Computed properties of CaCuGeSe3 (P-6)

This crystal was modelled from CaHgGeSe3 (P-6; itself a randomly generated crystal) by replacing Hg by Cu.

The geometry is from PBE (420 eV cutoff) under symmetry constraints. Values from the machine-learned potential PET-OMat-S and r2SCAN follow a separate relaxation.

Computing times, on virtual CPUs of a shared Intel Xeon (Granite Rapids) server
Method | k-points | One run
PBE | 6×6×8 | 22 s on 1 CPU
r2SCAN | 6×6×8 | 55 s on 1 CPU
PET-OMat-S | n/a | under 1 s on 1 CPU
One run is the wall time to compute the 6-atom cell from scratch, at fixed geometry with those k-points, plus any analysis of its bands, orbitals and charges, which differs between methods.

A machine-learned potential finds that this structure, once disturbed, distorts and gains at least 226 meV per atom. The density of states is a broadened average over interpolated bands, and can be 20% or more from the value at the Fermi level itself.

The crystal is hexagonal, P-6 (No. 174), with a = 6.664 Å, c = 3.743 Å. Its sites are Ca 1b (0, 0, 1/2); Ge 1e (2/3, 1/3, 0); Se 3j (0.3255, 0.3726, 0); Cu 1d (1/3, 2/3, 1/2).

Property | Method and value
Formation energy (eV/atom) | PBE gives −0.518, PET-OMat-S gives −0.514
Volume per atom (Å³) | PBE gives 24.00, PET-OMat-S gives 24.00, r2SCAN gives 23.48
Density of states at E_F (states/eV per atom) | PBE gives 0.35, r2SCAN gives 0.30
Highest phonon at Γ (cm⁻¹) | PBE gives 252, PET-OMat-S gives 243, r2SCAN gives 270

It has no band gap in PBE.

At 0 K, PBE finds it unstable, with imaginary vibration at the zone centre (down to 116i cm⁻¹).